Relaxed point defects in Ge (Fd-3m)

Each is one defect in a periodic cell, named by the atoms that it adds and removes. Nearby atoms may have rearranged, and its site needn't be the most stable one. Unless it was free, the lattice is the bulk crystal's, which may come from another functional.

P in place of one Ge atom (Ge53P, charge -1), loosely relaxed in r2SCAN:
54
Lattice="8.5096 -8.5096 0 8.5096 0 8.5096 0 -8.5096 8.5096" pbc="T T T"
P 8.783 -8.239 1.23
Ge 7.755 -6.306 2.128
Ge 4.977 -3.531 2.141
Ge 2.197 -0.761 2.128
Ge 9.24 -10.663 3.537
Ge 6.361 -7.776 3.53
Ge 3.547 -4.96 3.562
Ge 7.827 -9.192 4.888
Ge 10.648 -6.366 4.944
Ge 4.929 -6.399 4.976
Ge 2.107 -3.585 4.984
Ge 7.798 -3.529 4.995
Ge 4.976 -0.709 4.995
Ge 6.416 -10.601 6.326
Ge 12.045 -10.656 6.383
Ge 9.225 -7.793 6.363
Ge 6.361 -4.971 6.38
Ge 9.238 -13.524 6.463
Ge 3.498 -7.779 6.455
Ge 7.814 -12.016 7.745
Ge 5 -9.205 7.745
Ge 10.641 -9.21 7.781
Ge 7.806 -6.377 7.78
Ge 13.489 -6.347 7.797
Ge 4.9 -3.609 7.797
Ge 10.67 -3.534 7.795
Ge 7.789 -0.727 7.825
Ge 1.868 -6.644 8.002
Ge 11.955 -13.571 9.199
Ge 6.388 -13.393 9.201
Ge 14.839 -10.691 9.188
Ge 3.622 -10.634 9.199
Ge 9.22 -10.623 9.216
Ge 6.392 -7.798 9.215
Ge 12.065 -7.785 9.205
Ge 9.231 -4.956 9.206
Ge 10.642 -12.053 10.617
Ge 7.811 -9.205 10.638
Ge 13.479 -9.22 10.607
Ge 4.962 -6.378 10.618
Ge 10.646 -6.373 10.627
Ge 7.797 -3.543 10.61
Ge 14.899 -13.476 12.041
Ge 12.057 -10.628 12.038
Ge 12.081 -16.313 12.064
Ge 9.215 -13.44 12.065
Ge 6.396 -10.62 12.076
Ge 9.231 -7.788 12.069
Ge 13.489 -12.04 13.441
Ge 10.667 -9.205 13.469
Ge 7.814 -6.355 13.472
Ge 14.916 -16.286 14.907
Ge 12.072 -13.458 14.873
Ge 9.247 -10.615 14.903

P in place of one Ge atom (Ge127P, charge +1), relaxed in r2SCAN:
128
Lattice="11.3462 -11.3462 0 11.3462 0 11.3462 0 -11.3462 11.3462" pbc="T T T"
Ge 10.653 -9.236 2.114
Ge 7.808 -6.389 2.129
Ge 4.957 -3.539 2.129
Ge 2.111 -0.693 2.114
Ge 12.031 -13.47 3.544
Ge 9.222 -10.66 3.544
Ge 6.381 -7.802 3.545
Ge 3.544 -4.965 3.545
Ge 10.635 -12.057 4.976
Ge 7.807 -9.212 4.956
Ge 13.475 -9.218 4.975
Ge 4.966 -6.38 4.959
Ge 10.631 -6.389 4.955
Ge 2.133 -3.539 4.955
Ge 7.8 -3.547 4.959
Ge 4.957 -0.716 4.956
Ge 12.048 -16.311 6.384
Ge 9.214 -13.479 6.39
Ge 14.89 -13.473 6.385
Ge 6.381 -10.644 6.384
Ge 12.055 -10.637 6.392
Ge 3.546 -7.8 6.381
Ge 9.22 -7.802 6.385
Ge 6.383 -4.964 6.379
Ge 10.638 -14.89 7.802
Ge 7.803 -12.054 7.802
Ge 13.474 -12.056 7.801
Ge 4.96 -9.212 7.802
Ge 10.636 -9.218 7.801
Ge 16.307 -9.221 7.802
Ge 2.134 -6.386 7.802
Ge 7.799 -6.38 7.793
Ge 13.471 -6.385 7.801
Ge 4.966 -3.547 7.793
Ge 10.63 -3.541 7.803
Ge 7.805 -0.716 7.803
Ge 12.034 -19.152 9.225
Ge 9.215 -16.307 9.219
Ge 14.892 -16.307 9.219
Ge 6.385 -13.477 9.219
Ge 12.055 -13.472 9.223
Ge 17.725 -13.474 9.22
Ge 3.541 -10.658 9.225
Ge 9.221 -10.637 9.223
Ge 14.889 -10.637 9.224
Ge 6.385 -7.8 9.219
Ge 12.055 -7.803 9.223
Ge 9.218 -4.967 9.219
Ge 10.638 -17.716 10.635
Ge 7.803 -14.889 10.637
Ge 13.476 -14.888 10.632
Ge 4.976 -12.055 10.635
Ge 10.639 -12.053 10.636
Ge 16.307 -12.058 10.633
Ge 2.117 -9.229 10.65
Ge 7.804 -9.216 10.632
Ge 13.471 -9.221 10.636
Ge 19.134 -9.219 10.635
Ge 4.96 -6.386 10.626
Ge 10.634 -6.386 10.633
Ge 16.307 -6.385 10.638
Ge 13.473 -3.558 10.636
Ge 7.805 -3.542 10.627
Ge 10.648 -0.698 10.651
Ge 9.227 -19.154 12.036
Ge 3.538 -13.466 12.036
P 12.056 -21.983 12.052
Ge 14.89 -19.148 12.081
Ge 6.382 -16.31 12.054
Ge 12.057 -16.302 12.057
Ge 17.728 -16.31 12.066
Ge 9.222 -13.471 12.057
Ge 14.89 -13.473 12.059
Ge 20.566 -13.472 12.082
Ge 6.391 -10.636 12.057
Ge 12.054 -10.637 12.058
Ge 17.72 -10.639 12.058
Ge 9.22 -7.802 12.059
Ge 14.888 -7.803 12.058
Ge 12.053 -4.973 12.058
Ge 13.475 -17.715 13.473
Ge 10.637 -14.888 13.472
Ge 16.306 -14.89 13.472
Ge 7.804 -12.056 13.472
Ge 13.473 -12.055 13.469
Ge 19.132 -12.058 13.474
Ge 4.978 -9.217 13.473
Ge 10.636 -9.22 13.47
Ge 16.306 -9.219 13.473
Ge 7.802 -6.385 13.471
Ge 13.472 -6.386 13.474
Ge 10.635 -3.56 13.474
Ge 14.888 -21.96 14.889
Ge 12.078 -19.151 14.889
Ge 17.732 -19.142 14.9
Ge 9.22 -16.309 14.891
Ge 14.896 -16.307 14.9
Ge 20.559 -16.316 14.9
Ge 6.383 -13.472 14.891
Ge 12.057 -13.472 14.892
Ge 17.722 -13.479 14.9
Ge 9.22 -10.637 14.893
Ge 14.889 -10.639 14.892
Ge 12.052 -7.804 14.893
Ge 16.312 -17.727 16.312
Ge 13.473 -14.89 16.306
Ge 19.144 -14.894 16.311
Ge 10.635 -12.058 16.304
Ge 16.306 -12.055 16.306
Ge 7.802 -9.22 16.306
Ge 13.476 -9.217 16.304
Ge 10.636 -6.386 16.307
Ge 17.728 -21.978 17.731
Ge 14.896 -19.143 17.736
Ge 20.559 -19.144 17.729
Ge 12.06 -16.31 17.73
Ge 17.728 -16.311 17.735
Ge 9.219 -13.474 17.727
Ge 14.894 -13.478 17.729
Ge 12.055 -10.637 17.72
Ge 19.146 -17.729 19.147
Ge 16.31 -14.892 19.147
Ge 13.473 -12.055 19.132
Ge 10.637 -9.219 19.132
Ge 20.57 -21.962 20.572
Ge 17.723 -19.144 20.566
Ge 14.894 -16.314 20.566
Ge 12.077 -13.468 20.572

P in place of one Ge atom (Ge127P, atomic moments summing to 0.6 μB), relaxed in r2SCAN:
128
Lattice="11.3462 -11.3462 0 11.3462 0 11.3462 0 -11.3462 11.3462" pbc="T T T"
Ge 10.638 -9.201 2.096
Ge 7.803 -6.378 2.126
Ge 4.968 -3.542 2.126
Ge 2.143 -0.71 2.096
Ge 12.052 -13.465 3.536
Ge 9.228 -10.639 3.536
Ge 6.386 -7.797 3.548
Ge 3.549 -4.96 3.548
Ge 10.64 -12.053 4.96
Ge 7.808 -9.213 4.956
Ge 13.471 -9.22 4.965
Ge 4.964 -6.381 4.964
Ge 10.632 -6.384 4.96
Ge 2.132 -3.538 4.956
Ge 7.8 -3.546 4.968
Ge 4.961 -0.713 4.959
Ge 12.052 -16.31 6.39
Ge 9.219 -13.472 6.383
Ge 14.891 -13.473 6.388
Ge 6.382 -10.639 6.39
Ge 12.054 -10.638 6.388
Ge 3.544 -7.801 6.39
Ge 9.219 -7.8 6.387
Ge 6.381 -4.965 6.388
Ge 10.632 -14.89 7.801
Ge 7.801 -12.059 7.8
Ge 13.473 -12.056 7.802
Ge 4.952 -9.219 7.813
Ge 10.636 -9.219 7.802
Ge 16.31 -9.215 7.796
Ge 2.126 -6.394 7.812
Ge 7.8 -6.381 7.802
Ge 13.476 -6.383 7.796
Ge 4.965 -3.547 7.802
Ge 10.638 -3.537 7.806
Ge 7.808 -0.71 7.806
Ge 12.031 -19.162 9.239
Ge 9.21 -16.308 9.221
Ge 14.889 -16.313 9.225
Ge 6.384 -13.481 9.221
Ge 12.051 -13.474 9.224
Ge 17.73 -13.472 9.224
Ge 3.529 -10.66 9.238
Ge 9.217 -10.639 9.224
Ge 14.89 -10.633 9.221
Ge 6.379 -7.802 9.226
Ge 12.059 -7.803 9.221
Ge 9.221 -4.962 9.224
Ge 10.627 -17.721 10.636
Ge 7.794 -14.897 10.639
Ge 13.472 -14.892 10.637
Ge 4.97 -12.064 10.635
Ge 10.633 -12.057 10.638
Ge 16.308 -12.053 10.633
Ge 7.799 -9.22 10.637
Ge 13.474 -9.219 10.637
Ge 19.14 -9.213 10.634
Ge 4.953 -6.392 10.64
Ge 10.637 -6.386 10.633
Ge 16.314 -6.379 10.634
Ge 13.48 -3.556 10.634
Ge 7.809 -3.537 10.635
Ge 10.663 -0.686 10.644
Ge 2.092 -9.253 10.668
Ge 9.205 -19.138 12.049
Ge 3.554 -13.487 12.048
P 12.041 -21.999 12.079
Ge 14.875 -19.163 12.083
Ge 6.377 -16.316 12.068
Ge 12.05 -16.309 12.059
Ge 17.728 -16.311 12.07
Ge 9.214 -13.478 12.059
Ge 14.89 -13.471 12.059
Ge 20.578 -13.46 12.074
Ge 6.382 -10.642 12.059
Ge 12.053 -10.639 12.059
Ge 17.724 -10.634 12.056
Ge 9.219 -7.803 12.06
Ge 14.894 -7.799 12.055
Ge 12.057 -4.97 12.057
Ge 13.468 -17.721 13.479
Ge 10.632 -14.893 13.476
Ge 16.305 -14.889 13.477
Ge 7.799 -12.06 13.476
Ge 13.47 -12.056 13.475
Ge 19.142 -12.05 13.473
Ge 4.97 -9.224 13.478
Ge 10.635 -9.222 13.475
Ge 16.311 -9.214 13.473
Ge 7.803 -6.387 13.477
Ge 13.479 -6.383 13.474
Ge 10.642 -3.552 13.473
Ge 14.886 -21.979 14.891
Ge 12.059 -19.151 14.893
Ge 17.729 -19.151 14.901
Ge 9.215 -16.312 14.898
Ge 14.887 -16.308 14.901
Ge 20.567 -16.312 14.898
Ge 6.379 -13.477 14.898
Ge 12.051 -13.476 14.898
Ge 17.727 -13.471 14.897
Ge 9.215 -10.641 14.898
Ge 14.892 -10.636 14.893
Ge 12.056 -7.801 14.894
Ge 16.308 -17.729 16.307
Ge 13.468 -14.893 16.312
Ge 19.148 -14.89 16.306
Ge 10.632 -12.06 16.311
Ge 16.309 -12.053 16.31
Ge 7.799 -9.224 16.312
Ge 13.476 -9.217 16.308
Ge 10.639 -6.385 16.31
Ge 17.723 -21.986 17.738
Ge 14.89 -19.148 17.731
Ge 20.562 -19.148 17.729
Ge 12.052 -16.315 17.738
Ge 17.727 -16.31 17.728
Ge 9.217 -13.476 17.74
Ge 14.891 -13.476 17.728
Ge 12.054 -10.638 17.725
Ge 19.145 -17.729 19.142
Ge 16.309 -14.892 19.142
Ge 13.472 -12.057 19.138
Ge 10.635 -9.221 19.138
Ge 20.57 -21.969 20.575
Ge 17.723 -19.144 20.564
Ge 14.895 -16.317 20.563
Ge 12.072 -13.47 20.575

P in place of one Ge atom (Ge53P, atomic moments summing to 0.5 μB), relaxed in HSE06:
54
Lattice="8.5096 -8.5096 0 8.5096 0 8.5096 0 -8.5096 8.5096" pbc="T T T"
Ge 7.774 -6.351 2.077
Ge 4.957 -3.551 2.133
Ge 2.153 -0.738 2.077
Ge 9.222 -10.64 3.548
Ge 6.382 -7.794 3.547
Ge 3.54 -4.969 3.556
Ge 7.794 -9.224 4.955
Ge 4.947 -6.387 4.974
Ge 10.627 -6.391 4.958
Ge 2.122 -3.564 4.974
Ge 7.788 -3.546 4.973
Ge 4.961 -0.721 4.974
Ge 9.187 -13.493 6.415
Ge 6.376 -10.64 6.383
Ge 12.044 -10.644 6.395
Ge 3.524 -7.828 6.413
Ge 9.21 -7.808 6.388
Ge 6.375 -4.974 6.394
Ge 7.776 -12.057 7.803
Ge 4.959 -9.239 7.803
Ge 10.626 -9.224 7.803
Ge 2.068 -6.438 7.85
Ge 7.794 -6.392 7.803
Ge 13.465 -6.379 7.802
Ge 4.952 -3.557 7.802
Ge 10.642 -3.556 7.802
Ge 7.826 -0.687 7.825
Ge 6.349 -13.458 9.231
Ge 3.559 -10.669 9.23
Ge 9.206 -10.645 9.226
Ge 14.891 -10.638 9.248
Ge 6.373 -7.812 9.226
Ge 12.049 -7.805 9.225
Ge 9.216 -4.971 9.224
P 9.191 -16.34 9.285
Ge 12.032 -13.495 9.254
Ge 10.62 -12.057 10.647
Ge 7.789 -9.228 10.64
Ge 13.465 -9.216 10.644
Ge 4.959 -6.399 10.647
Ge 10.632 -6.387 10.638
Ge 7.802 -3.556 10.643
Ge 12.043 -16.328 12.06
Ge 9.201 -13.483 12.061
Ge 14.884 -13.48 12.064
Ge 6.372 -10.646 12.067
Ge 12.049 -10.644 12.065
Ge 9.212 -7.807 12.061
Ge 13.465 -12.063 13.474
Ge 10.629 -9.228 13.47
Ge 7.791 -6.39 13.469
Ge 14.891 -16.304 14.914
Ge 12.045 -13.486 14.894
Ge 9.226 -10.639 14.914

P in place of one Ge atom (Ge53P, charge -1), relaxed in HSE06:
54
Lattice="8.5096 -8.5096 0 8.5096 0 8.5096 0 -8.5096 8.5096" pbc="T T T"
P 8.78 -8.241 1.225
Ge 7.764 -6.307 2.114
Ge 4.976 -3.532 2.138
Ge 2.197 -0.751 2.112
Ge 9.25 -10.654 3.531
Ge 6.368 -7.766 3.525
Ge 3.548 -4.96 3.563
Ge 7.823 -9.195 4.886
Ge 10.647 -6.37 4.944
Ge 4.929 -6.403 4.975
Ge 2.103 -3.585 4.981
Ge 7.801 -3.531 4.992
Ge 4.973 -0.707 4.995
Ge 6.414 -10.603 6.335
Ge 12.044 -10.66 6.383
Ge 9.221 -7.796 6.365
Ge 6.36 -4.973 6.379
Ge 9.262 -13.533 6.473
Ge 3.486 -7.755 6.465
Ge 7.819 -12.027 7.74
Ge 4.988 -9.197 7.738
Ge 10.64 -9.214 7.784
Ge 7.802 -6.378 7.784
Ge 13.492 -6.352 7.797
Ge 4.905 -3.605 7.8
Ge 10.666 -3.53 7.795
Ge 7.789 -0.726 7.826
Ge 1.858 -6.654 8.02
Ge 11.95 -13.575 9.173
Ge 6.388 -13.393 9.2
Ge 14.844 -10.686 9.191
Ge 3.624 -10.633 9.198
Ge 9.222 -10.636 9.217
Ge 6.38 -7.797 9.217
Ge 12.063 -7.786 9.208
Ge 9.231 -4.957 9.208
Ge 10.655 -12.064 10.611
Ge 7.809 -9.208 10.632
Ge 13.481 -9.217 10.611
Ge 4.951 -6.364 10.612
Ge 10.643 -6.376 10.633
Ge 7.801 -3.54 10.614
Ge 14.9 -13.479 12.043
Ge 12.055 -10.628 12.041
Ge 12.081 -16.313 12.06
Ge 9.217 -13.441 12.061
Ge 6.393 -10.621 12.077
Ge 9.226 -7.793 12.074
Ge 13.487 -12.043 13.445
Ge 10.674 -9.198 13.477
Ge 7.823 -6.347 13.481
Ge 14.92 -16.287 14.905
Ge 12.068 -13.462 14.878
Ge 9.244 -10.611 14.901

Sb in place of one Ge atom (Ge53Sb, charge -1), loosely relaxed in r2SCAN:
54
Lattice="8.5096 -8.5096 0 8.5096 0 8.5096 0 -8.5096 8.5096" pbc="T T T"
Ge 7.799 -6.367 2.132
Ge 2.143 -0.707 2.14
Ge 4.997 -3.509 2.163
Ge 9.247 -10.639 3.565
Ge 6.38 -7.774 3.562
Ge 3.564 -4.946 3.576
Ge 10.649 -6.37 4.947
Ge 7.847 -3.574 4.945
Ge 7.814 -9.204 4.955
Ge 4.976 -6.374 4.993
Ge 2.141 -3.53 4.994
Ge 4.94 -0.66 4.953
Ge 9.233 -13.476 6.395
Ge 6.395 -10.621 6.392
Ge 12.081 -10.626 6.409
Ge 3.537 -7.787 6.396
Ge 9.233 -7.784 6.389
Ge 6.39 -4.941 6.405
Ge 7.063 -1.45 6.957
Ge 7.811 -12.05 7.805
Ge 4.966 -9.206 7.806
Ge 10.648 -9.204 7.802
Ge 2.112 -6.394 7.824
Ge 7.812 -6.37 7.802
Ge 13.48 -6.317 7.812
Ge 10.703 -3.54 7.813
Ge 4.957 -3.554 7.854
Sb 8.926 -16.601 9.005
Ge 12.043 -13.487 9.227
Ge 9.229 -10.625 9.233
Ge 14.946 -10.588 9.238
Ge 6.394 -7.79 9.234
Ge 12.071 -7.771 9.224
Ge 9.249 -4.95 9.224
Ge 6.389 -13.44 9.261
Ge 3.575 -10.625 9.264
Ge 10.644 -12.06 10.635
Ge 7.801 -9.218 10.649
Ge 13.498 -9.196 10.628
Ge 4.96 -6.374 10.636
Ge 7.827 -3.524 10.631
Ge 10.653 -6.368 10.656
Ge 12.035 -16.295 12.044
Ge 9.231 -13.5 12.039
Ge 14.909 -13.451 12.036
Ge 12.076 -10.62 12.035
Ge 6.402 -10.615 12.125
Ge 9.226 -7.792 12.071
Ge 13.49 -12.036 13.457
Ge 10.654 -9.228 13.466
Ge 7.794 -6.361 13.465
Ge 14.849 -16.229 14.888
Ge 12.078 -13.452 14.893
Ge 9.297 -10.689 14.885

Sb in place of one Ge atom (Ge127Sb, charge +1), relaxed in r2SCAN:
128
Lattice="11.3462 -11.3462 0 11.3462 0 11.3462 0 -11.3462 11.3462" pbc="T T T"
Ge 7.79 -6.371 2.131
Ge 4.976 -3.557 2.131
Ge 10.541 -9.125 2.227
Ge 2.223 -0.804 2.227
Ge 6.379 -7.802 3.547
Ge 3.545 -4.967 3.547
Ge 12.034 -13.502 3.578
Ge 9.19 -10.66 3.578
Ge 10.637 -12.056 4.98
Ge 7.79 -9.214 4.973
Ge 13.473 -9.22 4.98
Ge 4.966 -6.38 4.959
Ge 10.633 -6.372 4.973
Ge 2.133 -3.556 4.973
Ge 7.801 -3.547 4.959
Ge 4.976 -0.715 4.973
Ge 12.051 -16.31 6.385
Ge 9.214 -13.48 6.393
Ge 14.891 -13.473 6.388
Ge 6.383 -10.643 6.385
Ge 12.056 -10.638 6.398
Ge 3.548 -7.799 6.379
Ge 9.22 -7.802 6.388
Ge 6.383 -4.964 6.382
Ge 10.639 -14.892 7.804
Ge 7.802 -12.054 7.803
Ge 13.476 -12.058 7.805
Ge 4.978 -9.211 7.785
Ge 10.636 -9.217 7.804
Ge 16.309 -9.222 7.803
Ge 2.136 -6.369 7.786
Ge 7.801 -6.381 7.795
Ge 13.471 -6.384 7.803
Ge 10.63 -3.559 7.786
Ge 4.966 -3.546 7.794
Ge 7.787 -0.716 7.786
Ge 12.041 -19.117 9.191
Ge 9.216 -16.308 9.223
Ge 14.893 -16.305 9.22
Ge 6.387 -13.477 9.222
Ge 12.054 -13.473 9.225
Ge 17.723 -13.474 9.221
Ge 3.577 -10.652 9.191
Ge 9.22 -10.638 9.225
Ge 14.89 -10.637 9.226
Ge 6.389 -7.8 9.22
Ge 12.056 -7.802 9.225
Ge 9.218 -4.969 9.221
Ge 2.235 -9.114 10.536
Ge 10.533 -0.813 10.538
Ge 10.642 -17.716 10.639
Ge 7.803 -14.89 10.641
Ge 13.477 -14.887 10.634
Ge 4.978 -12.053 10.639
Ge 10.638 -12.054 10.638
Ge 16.305 -12.059 10.635
Ge 7.806 -9.215 10.634
Ge 13.472 -9.22 10.638
Ge 19.133 -9.222 10.639
Ge 4.977 -6.369 10.627
Ge 10.634 -6.387 10.635
Ge 16.307 -6.385 10.641
Ge 7.788 -3.558 10.628
Ge 13.471 -3.558 10.639
Sb 12.057 -21.982 12.048
Ge 9.192 -19.12 12.043
Ge 3.573 -13.501 12.043
Ge 14.925 -19.115 12.079
Ge 6.382 -16.311 12.054
Ge 12.057 -16.299 12.059
Ge 17.728 -16.31 12.063
Ge 9.222 -13.472 12.06
Ge 14.89 -13.473 12.062
Ge 20.533 -13.505 12.08
Ge 6.396 -10.637 12.058
Ge 12.055 -10.637 12.06
Ge 17.716 -10.638 12.059
Ge 9.22 -7.802 12.062
Ge 14.889 -7.803 12.06
Ge 12.054 -4.976 12.058
Ge 13.474 -17.713 13.472
Ge 10.638 -14.887 13.475
Ge 16.308 -14.892 13.472
Ge 7.807 -12.055 13.475
Ge 13.472 -12.055 13.472
Ge 19.129 -12.055 13.472
Ge 4.981 -9.22 13.472
Ge 10.639 -9.22 13.474
Ge 16.304 -9.219 13.476
Ge 7.801 -6.383 13.472
Ge 13.473 -6.386 13.475
Ge 10.637 -3.562 13.473
Ge 14.921 -21.963 14.924
Ge 12.076 -19.119 14.923
Ge 17.732 -19.142 14.901
Ge 9.221 -16.308 14.893
Ge 14.897 -16.308 14.903
Ge 20.56 -16.315 14.902
Ge 6.386 -13.473 14.893
Ge 12.058 -13.473 14.896
Ge 17.723 -13.48 14.901
Ge 9.221 -10.635 14.896
Ge 14.89 -10.64 14.896
Ge 12.054 -7.802 14.896
Ge 16.312 -17.728 16.315
Ge 13.473 -14.891 16.31
Ge 19.145 -14.894 16.313
Ge 10.635 -12.058 16.305
Ge 16.307 -12.056 16.31
Ge 7.803 -9.219 16.31
Ge 13.477 -9.216 16.305
Ge 10.638 -6.385 16.31
Ge 17.727 -21.979 17.731
Ge 14.895 -19.144 17.739
Ge 20.561 -19.143 17.732
Ge 12.06 -16.312 17.731
Ge 17.729 -16.312 17.738
Ge 9.217 -13.475 17.727
Ge 14.896 -13.479 17.733
Ge 12.056 -10.637 17.719
Ge 13.472 -12.053 19.132
Ge 10.64 -9.222 19.132
Ge 19.146 -17.73 19.151
Ge 16.312 -14.894 19.15
Ge 20.535 -21.968 20.538
Ge 12.07 -13.503 20.538
Ge 17.723 -19.145 20.569
Ge 14.894 -16.315 20.568

Sb in place of one Ge atom (Ge53Sb, atomic moments summing to 0.5 μB), relaxed in HSE06:
54
Lattice="8.5096 -8.5096 0 8.5096 0 8.5096 0 -8.5096 8.5096" pbc="T T T"
Ge 4.958 -3.551 2.115
Ge 7.698 -6.302 2.184
Ge 2.21 -0.808 2.183
Ge 3.54 -4.969 3.547
Ge 9.192 -10.66 3.561
Ge 6.357 -7.831 3.562
Ge 4.963 -6.383 4.939
Ge 7.788 -3.555 4.946
Ge 2.125 -3.546 4.94
Ge 4.953 -0.72 4.949
Ge 7.792 -9.228 4.953
Ge 10.626 -6.389 4.958
Ge 9.195 -13.453 6.361
Ge 6.374 -10.644 6.389
Ge 12.041 -10.641 6.378
Ge 3.566 -7.824 6.36
Ge 9.208 -7.811 6.38
Ge 6.376 -4.976 6.377
Ge 2.224 -6.285 7.677
Ge 7.708 -0.803 7.688
Ge 7.792 -12.056 7.786
Ge 4.964 -9.226 7.784
Ge 10.628 -9.225 7.792
Ge 7.793 -6.39 7.79
Ge 13.464 -6.387 7.79
Ge 10.633 -3.556 7.788
Ge 4.958 -3.55 7.775
Sb 9.217 -16.311 9.202
Ge 6.35 -13.455 9.21
Ge 12.066 -13.46 9.233
Ge 3.566 -10.667 9.208
Ge 14.868 -10.663 9.226
Ge 9.206 -10.643 9.216
Ge 6.375 -7.811 9.215
Ge 12.046 -7.807 9.214
Ge 9.214 -4.975 9.212
Ge 10.627 -12.054 10.626
Ge 7.793 -9.225 10.626
Ge 13.461 -9.226 10.62
Ge 4.964 -6.39 10.625
Ge 10.637 -6.382 10.623
Ge 7.797 -3.559 10.62
Ge 6.373 -10.642 12.05
Ge 9.215 -7.806 12.042
Ge 12.061 -16.305 12.067
Ge 9.219 -13.467 12.065
Ge 14.883 -13.48 12.055
Ge 12.049 -10.647 12.055
Ge 10.634 -9.219 13.449
Ge 7.802 -6.387 13.449
Ge 13.47 -12.06 13.465
Ge 14.863 -16.302 14.861
Ge 12.05 -13.481 14.889
Ge 9.228 -10.667 14.86

Sb in place of one Ge atom (Ge53Sb, charge -1), relaxed in HSE06:
54
Lattice="8.5096 -8.5096 0 8.5096 0 8.5096 0 -8.5096 8.5096" pbc="T T T"
Ge 7.801 -6.375 2.12
Ge 2.137 -0.703 2.124
Ge 4.999 -3.508 2.176
Ge 9.246 -10.635 3.563
Ge 6.382 -7.777 3.563
Ge 3.559 -4.949 3.572
Ge 7.852 -3.572 4.946
Ge 7.813 -9.208 4.957
Ge 4.979 -6.365 4.991
Ge 10.65 -6.366 4.956
Ge 2.146 -3.528 4.994
Ge 4.941 -0.654 4.952
Ge 9.227 -13.473 6.394
Ge 6.394 -10.625 6.391
Ge 12.086 -10.621 6.411
Ge 3.544 -7.793 6.393
Ge 9.232 -7.787 6.389
Ge 6.395 -4.935 6.409
Ge 7.065 -1.448 6.964
Ge 7.81 -12.046 7.807
Ge 4.972 -9.208 7.807
Ge 10.647 -9.205 7.802
Ge 2.105 -6.404 7.819
Ge 7.812 -6.372 7.8
Ge 13.48 -6.317 7.817
Ge 10.704 -3.542 7.818
Ge 4.953 -3.555 7.856
Sb 8.917 -16.61 8.989
Ge 12.037 -13.493 9.229
Ge 9.23 -10.626 9.234
Ge 14.936 -10.595 9.242
Ge 6.392 -7.787 9.234
Ge 12.067 -7.772 9.222
Ge 9.247 -4.954 9.222
Ge 6.388 -13.436 9.263
Ge 3.581 -10.628 9.264
Ge 10.646 -12.056 10.638
Ge 7.798 -9.22 10.644
Ge 13.496 -9.192 10.627
Ge 4.963 -6.373 10.639
Ge 7.829 -3.524 10.628
Ge 10.649 -6.371 10.653
Ge 12.026 -16.29 12.043
Ge 9.234 -13.506 12.036
Ge 14.912 -13.447 12.038
Ge 12.079 -10.617 12.038
Ge 6.408 -10.61 12.131
Ge 9.223 -7.796 12.065
Ge 13.492 -12.036 13.457
Ge 10.652 -9.225 13.463
Ge 7.796 -6.363 13.461
Ge 14.851 -16.227 14.893
Ge 12.082 -13.449 14.898
Ge 9.301 -10.687 14.89

As in place of one Ge atom (AsGe53, charge -1), loosely relaxed in r2SCAN:
54
Lattice="8.5096 -8.5096 0 8.5096 0 8.5096 0 -8.5096 8.5096" pbc="T T T"
As 8.75 -8.274 1.247
Ge 4.973 -3.535 2.148
Ge 7.73 -6.237 2.152
Ge 2.266 -0.79 2.156
Ge 9.256 -10.668 3.545
Ge 6.359 -7.758 3.535
Ge 3.544 -4.964 3.57
Ge 7.835 -9.183 4.88
Ge 10.648 -6.368 4.945
Ge 4.919 -6.406 4.99
Ge 2.101 -3.597 4.998
Ge 7.795 -3.533 4.996
Ge 4.973 -0.714 4.997
Ge 6.424 -10.594 6.319
Ge 12.042 -10.66 6.386
Ge 9.226 -7.792 6.366
Ge 6.358 -4.974 6.384
Ge 9.227 -13.532 6.472
Ge 3.489 -7.785 6.464
Ge 7.811 -12.011 7.747
Ge 5.004 -9.206 7.744
Ge 7.748 -0.767 7.747
Ge 10.641 -9.21 7.784
Ge 7.806 -6.377 7.782
Ge 13.49 -6.346 7.794
Ge 4.89 -3.618 7.8
Ge 10.671 -3.532 7.793
Ge 1.873 -6.637 8.009
Ge 11.953 -13.572 9.206
Ge 6.375 -13.376 9.199
Ge 14.834 -10.696 9.177
Ge 3.64 -10.645 9.198
Ge 9.219 -10.623 9.218
Ge 6.392 -7.798 9.216
Ge 12.064 -7.781 9.202
Ge 9.235 -4.955 9.203
Ge 10.643 -12.048 10.621
Ge 7.808 -9.207 10.639
Ge 13.488 -9.208 10.599
Ge 4.965 -6.378 10.621
Ge 10.646 -6.372 10.626
Ge 7.808 -3.534 10.603
Ge 14.905 -13.465 12.031
Ge 12.069 -10.62 12.03
Ge 12.097 -16.313 12.077
Ge 9.217 -13.425 12.079
Ge 6.395 -10.622 12.078
Ge 9.231 -7.789 12.065
Ge 13.494 -12.035 13.437
Ge 10.67 -9.206 13.462
Ge 7.812 -6.353 13.464
Ge 14.903 -16.284 14.885
Ge 12.076 -13.454 14.869
Ge 9.248 -10.628 14.881
